Relaxed crystal structures

KMg3Pd(AsO4)3 (C2/c), relaxed in r2SCAN:
{"group": "C2/c", "cell": {"a": 12.184, "b": 12.918, "c": 6.73, "beta": 112.72}, "sites": [["K", "4e", 0, 0.0122, 0.25], ["Mg", "4e", 0, 0.7457, 0.25], ["Mg", "8f", 0.2179, 0.1581, 0.6279], ["Pd", "4e", 0, 0.4959, 0.25], ["As", "4e", 0, 0.2803, 0.25], ["As", "8f", 0.2375, 0.1156, 0.129], ["O", "8f", 0.0363, 0.2085, 0.4758], ["O", "8f", 0.1058, 0.3726, 0.2697], ["O", "8f", 0.1129, 0.3818, 0.8111], ["O", "8f", 0.1619, 0.1683, 0.8828], ["O", "8f", 0.1852, 0.004, 0.6254], ["O", "8f", 0.2157, 0.1882, 0.3195]]}

K2PdAs2S5 (Cmcm), relaxed in r2SCAN:
{"group": "Cmcm", "cell": {"a": 8.031, "b": 10.012, "c": 13.353}, "sites": [["Pd", "4a", 0, 0, 0], ["As", "8g", 0.2326, 0.0775, 0.25], ["S", "4c", 0, 0.2028, 0.25], ["S", "16h", 0.216, 0.9495, 0.1122], ["K", "8f", 0, 0.6774, 0.0409]]}

K2PdSi5S12 (I4/mcm), relaxed in r2SCAN:
{"group": "I4/mcm", "cell": {"a": 7.992, "c": 34.625}, "sites": [["Pd", "4d", 0, 0.5, 0], ["Si", "8g", 0, 0.5, 0.0863], ["Si", "8g", 0, 0.5, 0.1695], ["Si", "4b", 0, 0.5, 0.25], ["S", "16l", 0.1449, 0.6449, 0.0493], ["S", "16l", 0.3571, 0.8571, 0.1294], ["S", "16l", 0.1431, 0.6431, 0.2098], ["K", "8f", 0, 0, 0.0802]]}

Cs2PdSi5S12 (I4/mcm), relaxed in r2SCAN:
{"group": "I4/mcm", "cell": {"a": 8.662, "c": 34.577}, "sites": [["Pd", "4d", 0, 0.5, 0], ["Si", "8g", 0, 0.5, 0.0864], ["Si", "8g", 0, 0.5, 0.1695], ["Si", "4b", 0, 0.5, 0.25], ["S", "16l", 0.1336, 0.6336, 0.0494], ["S", "16l", 0.3681, 0.8681, 0.1296], ["S", "16l", 0.1323, 0.6323, 0.2099], ["Cs", "8f", 0, 0, 0.0826]]}

Ba2PdAl2Si3S12 (I4/mcm), relaxed in r2SCAN:
{"group": "I4/mcm", "cell": {"a": 7.82, "c": 34.977}, "sites": [["Pd", "4d", 0, 0.5, 0], ["Al", "8g", 0, 0.5, 0.0863], ["Si", "8g", 0, 0.5, 0.1701], ["Si", "4b", 0, 0.5, 0.25], ["S", "16l", 0.1557, 0.6557, 0.0473], ["S", "16l", 0.3495, 0.8495, 0.1318], ["S", "16l", 0.1461, 0.6461, 0.2101], ["Ba", "8f", 0, 0, 0.0824]]}

Cs2PdSi5Se4S8 (I4/mcm), relaxed in r2SCAN:
{"group": "I4/mcm", "cell": {"a": 8.656, "c": 35.263}, "sites": [["Pd", "4d", 0, 0.5, 0], ["Si", "8g", 0, 0.5, 0.0847], ["Si", "8g", 0, 0.5, 0.1665], ["Si", "4b", 0, 0.5, 0.25], ["S", "16l", 0.1336, 0.6336, 0.0484], ["S", "16l", 0.3681, 0.8681, 0.1271], ["Se", "16l", 0.1425, 0.6425, 0.2082], ["Cs", "8f", 0, 0, 0.081]]}

K2PdSi5S12 (P4/nbm), relaxed in r2SCAN:
{"group": "P4/nbm", "origin": 1, "cell": {"a": 7.908, "c": 34.781}, "sites": [["Si", "2c", 0, 0.5, 0], ["Pd", "4h", 0, 0.5, 0.0899], ["Si", "4h", 0, 0.5, 0.1756], ["Si", "4h", 0, 0.5, 0.2594], ["Si", "4h", 0, 0.5, 0.3397], ["Si", "4h", 0, 0.5, 0.4198], ["Si", "2d", 0, 0.5, 0.5], ["S", "8m", 0.1413, 0.6413, 0.0407], ["S", "8m", 0.1494, 0.6494, 0.1401], ["S", "8m", 0.3562, 0.8562, 0.2194], ["S", "8m", 0.1445, 0.6445, 0.2996], ["S", "8m", 0.3555, 0.8555, 0.3798], ["S", "8m", 0.1445, 0.6445, 0.4599], ["K", "4g", 0, 0, 0.0657], ["K", "4g", 0, 0, 0.1803]]}

Rb2PdSi5S12 (P4/nbm), relaxed in r2SCAN:
{"group": "P4/nbm", "origin": 1, "cell": {"a": 8.155, "c": 34.775}, "sites": [["Si", "2c", 0, 0.5, 0], ["Pd", "4h", 0, 0.5, 0.0901], ["Si", "4h", 0, 0.5, 0.1758], ["Si", "4h", 0, 0.5, 0.2597], ["Si", "4h", 0, 0.5, 0.3399], ["Si", "4h", 0, 0.5, 0.42], ["Si", "2d", 0, 0.5, 0.5], ["S", "8m", 0.1367, 0.6367, 0.0408], ["S", "8m", 0.1449, 0.6449, 0.1404], ["S", "8m", 0.3606, 0.8606, 0.2199], ["S", "8m", 0.1403, 0.6403, 0.2999], ["S", "8m", 0.3597, 0.8597, 0.3799], ["S", "8m", 0.1403, 0.6403, 0.46], ["Rb", "4g", 0, 0, 0.0685], ["Rb", "4g", 0, 0, 0.1824]]}

K2PdSi5S12 (P4/n), relaxed in r2SCAN:
{"group": "P4/n", "origin": 2, "cell": {"a": 7.871, "c": 34.773}, "sites": [["K", "2c", 0.25, 0.25, 0.0203], ["K", "2c", 0.25, 0.25, 0.1628], ["K", "2c", 0.25, 0.25, 0.8093], ["K", "2c", 0.25, 0.25, 0.9155], ["Pd", "4f", 0.25, 0.75, 0.0898], ["Si", "2a", 0.25, 0.75, 0], ["Si", "2b", 0.25, 0.75, 0.5], ["Si", "4f", 0.25, 0.75, 0.1759], ["Si", "4f", 0.25, 0.75, 0.2593], ["Si", "4f", 0.25, 0.75, 0.3396], ["Si", "4f", 0.25, 0.75, 0.4198], ["S", "8g", 0.0883, 0.6144, 0.14], ["S", "8g", 0.0941, 0.6174, 0.7806], ["S", "8g", 0.0945, 0.621, 0.0406], ["S", "8g", 0.096, 0.6141, 0.2995], ["S", "8g", 0.0987, 0.6113, 0.4599], ["S", "8g", 0.0977, 0.6123, 0.6203]]}

Rb2PdSi5S12 (P4/n), relaxed in r2SCAN:
{"group": "P4/n", "origin": 2, "cell": {"a": 8.119, "c": 34.755}, "sites": [["Rb", "2c", 0.25, 0.25, 0.021], ["Rb", "2c", 0.25, 0.25, 0.1608], ["Rb", "2c", 0.25, 0.25, 0.804], ["Rb", "2c", 0.25, 0.25, 0.9137], ["Pd", "4f", 0.25, 0.75, 0.0902], ["Si", "2a", 0.25, 0.75, 0], ["Si", "2b", 0.25, 0.75, 0.5], ["Si", "4f", 0.25, 0.75, 0.1764], ["Si", "4f", 0.25, 0.75, 0.2596], ["Si", "4f", 0.25, 0.75, 0.3399], ["Si", "4f", 0.25, 0.75, 0.4199], ["S", "8g", 0.0897, 0.6232, 0.1406], ["S", "8g", 0.0952, 0.6243, 0.2999], ["S", "8g", 0.0937, 0.6273, 0.7801], ["S", "8g", 0.0966, 0.6226, 0.6201], ["S", "8g", 0.0976, 0.6214, 0.46], ["S", "8g", 0.0975, 0.6282, 0.0408]]}

K4Pd2GeSi9S24 (P4/n), relaxed in r2SCAN:
{"group": "P4/n", "origin": 2, "cell": {"a": 7.873, "c": 34.92}, "sites": [["K", "2c", 0.25, 0.25, 0.019], ["K", "2c", 0.25, 0.25, 0.1625], ["K", "2c", 0.25, 0.25, 0.808], ["K", "2c", 0.25, 0.25, 0.9137], ["Pd", "4f", 0.25, 0.75, 0.0914], ["Ge", "2a", 0.25, 0.75, 0], ["Si", "2b", 0.25, 0.75, 0.5], ["Si", "4f", 0.25, 0.75, 0.1773], ["Si", "4f", 0.25, 0.75, 0.2603], ["Si", "4f", 0.25, 0.75, 0.3403], ["Si", "4f", 0.25, 0.75, 0.4201], ["S", "8g", 0.0883, 0.615, 0.1415], ["S", "8g", 0.094, 0.6176, 0.7794], ["S", "8g", 0.093, 0.6162, 0.0433], ["S", "8g", 0.096, 0.6142, 0.3004], ["S", "8g", 0.0987, 0.6114, 0.4601], ["S", "8g", 0.0976, 0.6125, 0.6198]]}

K2PdSi5S12 (P4/mbm), relaxed in r2SCAN:
{"group": "P4/mbm", "cell": {"a": 7.99, "c": 34.627}, "sites": [["Pd", "4f", 0, 0.5, 0.2098], ["Si", "4f", 0, 0.5, 0.0403], ["Si", "4f", 0, 0.5, 0.1234], ["Si", "4f", 0, 0.5, 0.2961], ["Si", "4f", 0, 0.5, 0.3792], ["Si", "4f", 0, 0.5, 0.4598], ["S", "4g", 0.1432, 0.6432, 0], ["S", "8k", 0.3571, 0.8571, 0.0804], ["S", "8k", 0.1449, 0.6449, 0.1605], ["S", "8k", 0.1449, 0.6449, 0.2591], ["S", "8k", 0.3571, 0.8571, 0.3391], ["S", "8k", 0.1432, 0.6432, 0.4195], ["S", "4h", 0.3569, 0.8569, 0.5], ["K", "4e", 0, 0, 0.1293], ["K", "4e", 0, 0, 0.2902]]}

K2PdSi5S12 (C2/m), relaxed in r2SCAN:
{"group": "C2/m", "cell": {"a": 11.649, "b": 6.822, "c": 28.251, "beta": 87.76}, "sites": [["Pd", "2a", 0, 0, 0], ["Pd", "2d", 0, 0.5, 0.5], ["Si", "8j", 0.9619, 0.2478, 0.7956], ["Si", "4i", 0.9191, 0, 0.9012], ["Si", "4i", 0.379, 0, 0.6995], ["Si", "4i", 0.4107, 0, 0.6012], ["S", "4i", 0.0771, 0, 0.7901], ["S", "4i", 0.5757, 0, 0.7896], ["S", "8j", 0.8651, 0.2537, 0.861], ["S", "8j", 0.8439, 0.2426, 0.7398], ["S", "4i", 0.088, 0, 0.9227], ["S", "4i", 0.8208, 0, 0.964], ["S", "4i", 0.533, 0, 0.6565], ["S", "4i", 0.2555, 0, 0.646], ["S", "8j", 0.9202, 0.2649, 0.5532], ["K", "4i", 0.5815, 0, 0.9151], ["K", "4i", 0.1535, 0, 0.5395]]}
